Relaxed surfaces of Ag2CdSiS4 (I-4)

Miller indices refer to the conventional cell with roughly a = 5.8 Å, c = 10.5 Å. A slab's termination, or an adsorbate's site, needn't be the most stable one. Unless it was free, the lattice is the bulk crystal's, which may come from another functional.

A (001) slab (6 Ag, 3 Cd, 12 S and 3 Si atoms), relaxed in r2SCAN+rVV10 with the first 10 atoms held:
24
Lattice="5.7293 0 0 0 5.7293 0 0 0 30.4717" pbc="T T F"
Cd 0 0 12.557
Ag 2.865 2.865 12.557
S 1.25 1.619 14.037
S 4.48 4.11 14.037
Ag 2.865 0 15.236
Si 0 2.865 15.236
S 4.484 1.615 16.435
S 1.245 4.114 16.435
Ag 0 0 17.914
Cd 2.865 2.865 17.914
Ag 0 0 8.387
S 1.869 1.403 8.653
S 3.86 4.326 8.653
Ag 0 2.865 9.657
Si 2.865 0 9.884
S 4.129 1.249 11.135
S 1.6 4.48 11.135
S 1.569 1.204 19.475
S 4.16 4.525 19.475
Si 2.865 0 20.66
Ag 0 2.865 20.728
S 3.83 1.421 21.971
S 1.899 4.308 21.971
Cd 0 0 22.104

A (101) slab (6 Ag, 3 Cd, 12 S and 3 Si atoms), relaxed in r2SCAN+rVV10 with the first 8 atoms held:
24
Lattice="5.7293 0 0 -2.8646 6.075 0 0 0 28.6982" pbc="T T F"
S -1.619 3.917 12.252
Cd 0 2.023 12.657
S 1.615 6.029 13.387
Si 2.865 4.385 13.92
S 1.619 2.738 14.457
Ag 2.865 0.672 15.183
S -1.615 4.854 15.583
Ag 0 3.034 16.446
S 1.28 0.438 7.223
S 4.516 2.483 8.106
Cd -0.217 4.751 8.216
Si 0.076 0.96 8.824
S 1.759 5.378 9.594
Ag 3.088 3.245 9.944
S 1.255 1.575 10.551
Ag -0.061 5.8 11.327
S 4.065 1.241 17.396
Cd 2.78 5.362 17.604
S 1.565 3.294 18.473
Si 2.805 1.647 19.064
S -1.225 5.944 19.467
Ag -0.381 3.615 19.903
Ag -0.19 0.838 20.59
S 3.622 2.173 20.959

A (101) slab (12 Ag, 6 Cd, 24 S and 6 Si atoms), relaxed in r2SCAN+rVV10 with the first 18 atoms held:
48
Lattice="6.7166 0 0 -1.8294 10.3641 0 0 0 29.557" pbc="T T F"
Ag 0.915 2.736 12.252
Ag 3.358 7.918 12.252
S -0.04 4.976 13.111
S 2.404 10.158 13.111
Cd 4.273 4.319 13.515
Cd 0 9.501 13.515
S 0.491 1.15 14.245
S 2.935 6.332 14.245
Si 5.188 0.721 14.779
Si 0.915 5.903 14.779
S 4.23 2.55 15.315
S -0.043 7.732 15.315
Ag 1.829 2.305 16.042
Ag 4.273 7.487 16.042
S 0.807 4.572 16.442
S 3.25 9.754 16.442
Ag 5.188 3.888 17.305
Ag 0.915 9.07 17.305
S 2.293 4.149 7.933
S 4.986 9.198 7.857
Ag 3.007 1.926 8.285
S 5.256 5.358 8.933
Cd 3.062 8.322 8.985
Cd 0.166 3.514 9.129
S 1.228 10.114 9.152
Si -0.857 9.878 9.63
Si 3.353 4.805 9.692
S 0.019 1.351 10.29
S 2.263 6.516 10.374
Ag 4.278 1.106 10.972
Ag -0.254 6.216 10.962
S 3.306 3.414 11.299
S -1.035 8.606 11.326
S 4.126 6.073 18.077
S 1.81 0.95 18.18
Cd 6.148 0.243 18.626
Cd 1.83 5.313 18.755
S 0.371 7.341 19.104
S 4.785 2.253 19.21
Si 5.102 6.861 19.843
Si 2.787 1.86 19.904
S 4.056 8.725 20.291
Ag 1.567 8.892 20.528
S 1.88 3.644 20.569
Ag -0.582 3.823 20.575
Ag -0.944 9.939 21.379
S 5.025 5.767 21.548
S 2.957 0.689 21.665

A (103) slab (8 Ag, 4 Cd, 16 S and 4 Si atoms), relaxed in r2SCAN+rVV10 with the first 13 atoms held:
32
Lattice="5.7293 0 0 -2.8646 10.127 0 0 0 26.1217" pbc="T T F"
S 1.615 5.942 10.945
Cd 2.865 8.099 11.345
S 1.245 9.942 11.939
Ag 0 1.82 12.102
S 4.114 3.828 12.263
Ag 0 5.668 12.86
S -1.245 7.821 13.262
Si 0 9.516 13.618
S 1.615 1.08 13.976
Cd 2.865 3.237 14.375
S 1.245 5.081 14.97
Ag 2.865 7.085 15.133
S 1.25 9.093 15.294
S 1.431 7.471 7.287
S 4.528 0.837 7.541
Si 2.327 9.059 8.088
S 3.975 4.685 8.797
Cd -0.277 2.72 8.94
Ag -0.169 6.646 9.098
S -1.67 8.913 9.251
Ag 3.217 0.467 9.666
S 1.749 2.48 10.285
Si 2.889 4.294 10.581
Ag 0.275 0.776 16.201
S 4.504 2.931 16.237
Si -0.008 4.658 16.689
S -1.15 6.473 16.941
Cd -0.401 8.937 17.152
Ag 2.521 2.329 17.683
Ag 2.766 5.486 18.055
S 1.239 0.351 18.436
S 0.865 4.215 18.537

A (112) slab (8 Ag, 4 Cd, 16 S and 4 Si atoms), relaxed in r2SCAN+rVV10 with the first 12 atoms held:
32
Lattice="6.7166 0 0 0 8.1025 0 0 0 26.9497" pbc="T T F"
Ag 1.829 0 11.157
Ag 5.188 2.026 11.157
Cd 1.829 4.051 11.157
Si 5.188 6.077 11.157
S 5.08 6.074 13.287
S 1.79 0.261 13.663
S 4.764 2.029 13.704
S 1.786 3.79 13.668
Cd 6.102 0 14.388
Si 2.744 2.026 14.388
Ag 6.102 4.051 14.388
Ag 2.744 6.077 14.388
S 0.217 3.626 6.888
S 0.262 0.132 7.121
S 3.115 2.002 7.121
Si 1.117 1.971 7.869
Ag 0.451 5.816 7.972
Cd 4.752 0.448 8.095
Ag 4.801 3.606 8.109
S 0.855 2.023 10.02
S 4.217 4.336 10.397
S 4.214 7.824 10.426
S 0.491 6.087 10.511
S 2.648 2.026 16.526
S 5.995 4.387 16.901
S 2.12 6.098 16.901
S 6.051 7.904 16.909
Ag 0.16 2.115 17.096
Ag 3.659 7.922 17.127
Cd 3.602 4.224 17.238
Si 0.18 6.133 17.918
S 0.081 6.138 19.876

A (213) slab (10 Ag, 5 Cd, 20 S and 5 Si atoms), relaxed in r2SCAN+rVV10 with the first 17 atoms held:
40
Lattice="6.7166 0 0 2.4436 12.5759 0 0 0 25.94" pbc="T T F"
Ag 4.273 10.915 10.957
S 4.233 2.694 11.364
Ag 5.188 0.297 11.477
S 7.208 4.391 11.858
Cd 1.829 2.255 11.998
S 4.23 6.103 12.275
Si 5.188 4.212 12.518
S 7.523 8.407 12.494
Ag 1.829 6.17 13.039
S 4.233 10.524 13.446
Ag 5.188 8.127 13.559
S 7.208 12.221 13.94
Cd 8.546 10.085 14.08
S 1.786 1.357 14.357
S 5.08 3.662 14.576
Si 5.188 12.043 14.6
Ag 6.102 1.424 15.121
S 2.761 12.137 7.207
S 3.138 1.363 7.665
S 6.974 3.05 7.819
Cd 7.239 12.172 8.141
Si 1.109 1.153 8.31
Ag 4.826 2.686 8.936
S 6.794 7.421 9.16
Ag 7.118 4.916 9.358
S 2.941 9.184 9.635
Cd 4.582 7.481 10.213
S 6.68 10.776 10.188
S 0.852 0.61 10.427
Si 7.708 8.907 10.403
Ag 2.629 3.526 15.14
S 1.684 5.724 15.536
Cd 5.982 5.681 15.758
S 4.52 7.573 16.027
S 8.231 9.051 16.417
S 5.21 11.893 16.725
Ag 5.832 9.5 16.793
Si 2.553 7.17 16.946
Ag 3.197 10.647 16.883
S 2.515 6.667 18.845

A (123) slab (10 Ag, 5 Cd, 20 S and 5 Si atoms), relaxed in r2SCAN+rVV10 with the first 17 atoms held:
40
Lattice="6.7166 0 0 -2.4436 12.5759 0 0 0 25.9368" pbc="T T F"
Cd -0.614 10.321 10.821
Si 2.744 8.364 11.341
S 0.409 12.565 11.364
S 3.698 10.255 11.589
Ag -0.614 6.406 11.862
S 0.724 8.536 12.004
Ag 2.744 4.448 12.382
S 3.702 6.844 12.491
Cd 6.102 2.491 12.903
Si 2.744 0.533 13.423
S 0.409 4.734 13.446
S 3.698 2.425 13.671
Ag 3.659 11.151 13.944
S 0.724 0.706 14.085
Ag 0.301 9.194 14.464
S 1.259 11.589 14.573
Cd 3.659 7.236 14.985
S 5.489 2.944 7.194
Si 5.393 3.636 9.034
Cd 1.917 5.751 9.213
S 2.873 8.032 9.3
S -0.504 5.575 9.488
S 3.389 3.911 9.94
Ag 1.905 2.078 10.25
S 6.22 2.097 10.451
Ag 2.886 12.445 10.792
Si 0.279 5.215 15.525
S 4.614 9.537 15.61
Ag 3.095 3.517 15.743
S 1.218 7.155 15.749
S 4.907 5.311 16.102
Ag 0.827 1.608 16.432
S 1.089 3.965 17.027
Cd 0.781 11.583 17.02
Ag 0.83 8.561 17.74
Si 4.414 10.227 17.657
Ag 5.089 6.953 17.812
S -1.429 12.174 17.926
S 2.423 10.38 18.413
S -1.318 8.945 19.041
